Relaxed point defects in Sr4Ru2O9 (P321)

Each is one defect in a periodic cell, named by the atoms that it adds and removes. Nearby atoms may have rearranged, and its site needn't be the most stable one. Unless it was free, the lattice is the bulk crystal's, which may come from another functional.

One O vacancy (O80Ru18Sr36), relaxed in r2SCAN:
134
Lattice="9.6529 0 -8.1069 -4.8264 8.3596 -8.1069 9.6529 16.7193 -8.1069" pbc="T T T"
O 13.769 23.58 -22.014
O 12.857 19.347 -20.499
O 15.187 21.004 -20.508
Sr 12.791 22.164 -20.25
O 10.32 20.781 -20.08
O 10.616 23.639 -20.102
Ru 14.492 19.516 -19.589
O 8.841 15.284 -18.488
O 11.349 16.654 -18.504
O 8.907 18.17 -18.484
O 13.828 18.149 -18.212
Sr 11.369 19.404 -18.242
O 16.048 19.665 -18.211
O 13.6 20.797 -18.21
Ru 9.706 16.708 -17.602
O 14.533 15.352 -17.079
Ru 14.503 19.531 -16.81
O 5.495 12.441 -16.562
O 5.813 15.222 -16.554
O 10.314 20.817 -16.542
O 8.058 22.458 -16.533
O 5.54 9.632 -16.224
Sr 8.135 13.991 -16.213
O 10.533 15.422 -16.215
O 17.758 16.611 -16.207
O 8.209 16.669 -16.215
Sr 12.812 16.878 -16.164
O 10.413 18.022 -16.206
Sr 8.104 19.405 -16.209
O 5.575 23.761 -16.21
O 8.085 11.048 -15.894
O 10.473 12.606 -15.949
Ru 14.316 13.982 -15.852
O 5.73 18.166 -15.891
O 15.383 18.162 -15.902
O 12.889 19.465 -15.89
O 5.536 20.954 -15.902
Ru 4.85 13.921 -15.657
Ru 4.826 8.334 -14.827
Ru 9.695 16.704 -14.823
O 3.917 12.656 -14.254
O 13.6 12.662 -14.305
O 6.411 13.741 -14.261
O 13.879 15.363 -14.337
Sr 6.283 11.156 -14.237
O 16.135 13.738 -14.179
Sr 11.38 14.049 -14.155
O 4.221 15.354 -14.247
Sr 6.521 16.547 -14.227
Sr 16.161 16.573 -14.162
Sr 11.107 19.537 -14.204
O 8.745 21.017 -14.224
Sr 6.567 22.412 -14.212
O 6.497 8.447 -13.957
O 8.951 15.204 -13.95
O 3.913 9.732 -13.947
O 11.331 16.824 -13.902
O 8.759 18.085 -13.945
Ru 14.531 13.915 -12.982
Ru 4.858 13.915 -12.893
O 0.984 9.813 -12.386
O 10.639 9.792 -12.38
O 8.038 10.957 -12.391
O 10.346 12.626 -12.385
O 0.7 12.654 -12.367
O 5.791 18.153 -12.376
Sr 8.202 8.352 -12.16
Sr 3.173 11.274 -12.155
Sr 12.829 11.299 -12.163
Sr 7.983 13.774 -12.173
Sr 13.06 16.67 -12.152
Sr 7.974 19.609 -12.16
Sr 3.419 16.699 -12.138
O 5.531 12.403 -11.999
O 3.225 14.084 -11.951
O 12.861 14.098 -12.038
O 5.846 15.242 -12.001
O 8.036 5.742 -11.94
O 10.649 6.886 -11.937
Ru 0.019 11.142 -11.47
Ru 9.67 11.124 -11.472
O 3.94 6.95 -10.361
O 6.501 8.275 -10.382
O 4.067 9.799 -10.395
O 8.75 15.274 -10.382
O 11.303 16.62 -10.379
O 8.871 18.153 -10.385
Sr 6.295 5.551 -10.113
Sr 1.684 8.478 -10.123
Sr 11.352 8.499 -10.112
O -0.625 9.715 -10.093
O 9.034 9.705 -10.098
Sr 6.514 11.029 -10.118
O 1.58 11.292 -10.109
O 11.227 11.288 -10.092
O -0.884 12.407 -10.097
O 8.758 12.398 -10.11
Sr 1.489 13.902 -10.132
Sr 11.138 13.901 -10.132
Sr 6.429 16.831 -10.108
Ru 4.843 8.349 -9.485
Ru 9.632 16.676 -9.499
O 5.157 12.522 -8.765
Ru 0.041 11.143 -8.705
Ru 9.661 11.141 -8.71
O 8.077 5.75 -8.453
O 0.957 6.875 -8.424
Sr 8.083 2.683 -8.111
Sr 3.295 5.637 -8.086
O 5.602 7.068 -8.091
O 3.357 8.343 -8.086
Sr -1.69 8.359 -8.102
Sr 7.966 8.371 -8.101
O 5.588 9.657 -8.092
Sr 3.266 10.982 -8.068
Sr 8.16 13.931 -8.014
O 5.581 4.248 -7.792
O 0.921 9.797 -7.79
O 8.019 11.088 -7.827
Ru 0.013 5.567 -7.521
Ru 4.856 8.351 -6.697
O 1.57 5.396 -6.117
Sr 6.574 5.701 -6.106
O -0.615 6.996 -6.112
Sr 1.688 8.187 -6.1
Sr 6.281 11.183 -6.083
O 4.095 6.865 -5.816
O 6.52 8.436 -5.813
O 3.946 9.74 -5.8
Ru 0.017 5.561 -4.744
O 3.21 2.616 -4.274
Sr 3.166 5.432 -4.05
O 0.679 4.049 -3.835
Sr 1.72 2.633 -2.007
